Relaxed crystal structures

ReO2F2 (P4/mmm), relaxed in r2SCAN+rVV10:
{"group": "P4/mmm", "cell": {"a": 3.72, "c": 6.551}, "sites": [["Re", "1a", 0, 0, 0], ["O", "2f", 0, 0.5, 0], ["F", "2g", 0, 0, 0.284]]}

WO2F (P4/mmm), relaxed in r2SCAN+rVV10:
{"group": "P4/mmm", "cell": {"a": 3.778, "c": 4.01}, "sites": [["W", "1a", 0, 0, 0], ["O", "2f", 0, 0.5, 0], ["F", "1b", 0, 0, 0.5]]}

WO2F (P4/mmm), no spin, relaxed in r2SCAN+rVV10:
{"group": "P4/mmm", "cell": {"a": 3.778, "c": 4.008}, "sites": [["W", "1a", 0, 0, 0], ["O", "2f", 0, 0.5, 0], ["F", "1b", 0, 0, 0.5]]}

WOF2 (C2/m), relaxed in r2SCAN+rVV10:
{"group": "C2/m", "cell": {"a": 9.593, "b": 3.761, "c": 5.678, "beta": 107.8}, "sites": [["W", "4i", -0.0001, 0, 0.22], ["O", "4i", 0.0003, 0.5, 0.2382], ["F", "4i", 0.1764, 0, 0.092], ["F", "4i", 0.1462, 0, 0.5747]]}

ReO2F (P4/mmm), relaxed in r2SCAN+rVV10:
{"group": "P4/mmm", "cell": {"a": 3.723, "c": 4.032}, "sites": [["Re", "1a", 0, 0, 0], ["O", "2f", 0, 0.5, 0], ["F", "1b", 0, 0, 0.5]]}

KNbO2F (P4/mmm), relaxed in r2SCAN+rVV10:
{"group": "P4/mmm", "cell": {"a": 3.986, "c": 4.253}, "sites": [["Nb", "1a", 0, 0, 0], ["K", "1d", 0.5, 0.5, 0.5], ["O", "2f", 0, 0.5, 0], ["F", "1b", 0, 0, 0.5]]}

Re2O3NF2 (Pmmm), relaxed in r2SCAN+rVV10:
{"group": "Pmmm", "cell": {"a": 7.464, "b": 3.728, "c": 4.021}, "sites": [["Re", "2i", 0.245, 0, 0], ["N", "1a", 0, 0, 0], ["O", "1b", 0.5, 0, 0], ["O", "2k", 0.2526, 0.5, 0], ["F", "2j", 0.2565, 0, 0.5]]}

OsO2F (Imma), relaxed in r2SCAN+rVV10:
{"group": "Imma", "cell": {"a": 5.289, "b": 7.573, "c": 5.088}, "sites": [["Os", "4a", 0, 0, 0], ["O", "8g", 0.25, 0.0391, 0.25], ["F", "4e", 0, 0.25, 0.8659]]}

OsO2F (P4/mmm), relaxed in r2SCAN+rVV10:
{"group": "P4/mmm", "cell": {"a": 3.706, "c": 4.033}, "sites": [["Os", "1a", 0, 0, 0], ["O", "2f", 0, 0.5, 0], ["F", "1b", 0, 0, 0.5]]}

ReO2F (Cmmm), relaxed in r2SCAN+rVV10:
{"group": "Cmmm", "cell": {"a": 10.771, "b": 5.638, "c": 3.71}, "sites": [["Re", "4g", 0.1097, 0, 0], ["O", "4i", 0, 0.2647, 0], ["O", "4h", 0.1261, 0, 0.5], ["F", "4e", 0.25, 0.25, 0]]}

AlReO2F4 (P4/mmm), relaxed in r2SCAN+rVV10:
{"group": "P4/mmm", "cell": {"a": 3.685, "c": 7.612}, "sites": [["Re", "1a", 0, 0, 0], ["Al", "1b", 0, 0, 0.5], ["O", "2f", 0, 0.5, 0], ["F", "2e", 0, 0.5, 0.5], ["F", "2g", 0, 0, 0.2659]]}

WO2F (Imma), relaxed in r2SCAN+rVV10:
{"group": "Imma", "cell": {"a": 5.522, "b": 7.518, "c": 5.528}, "sites": [["W", "4e", 0, 0.25, 0.0291], ["O", "4a", 0, 0, 0], ["O", "4c", 0.25, 0.25, 0.25], ["F", "4d", 0.25, 0.25, 0.75]]}

ReO2F (Imma), relaxed in vdW-DF-cx:
{"group": "Imma", "cell": {"a": 5.51, "b": 7.465, "c": 5.487}, "sites": [["Re", "4e", 0, 0.25, 0.0301], ["O", "4a", 0, 0, 0], ["O", "4c", 0.25, 0.25, 0.25], ["F", "4d", 0.25, 0.25, 0.75]]}

MoReO4F2 (P4/mmm), relaxed in r2SCAN+rVV10:
{"group": "P4/mmm", "cell": {"a": 3.743, "c": 8.057}, "sites": [["Re", "1a", 0, 0, 0], ["Mo", "1b", 0, 0, 0.5], ["O", "2f", 0, 0.5, 0], ["O", "2e", 0, 0.5, 0.5], ["F", "2g", 0, 0, 0.2485]]}
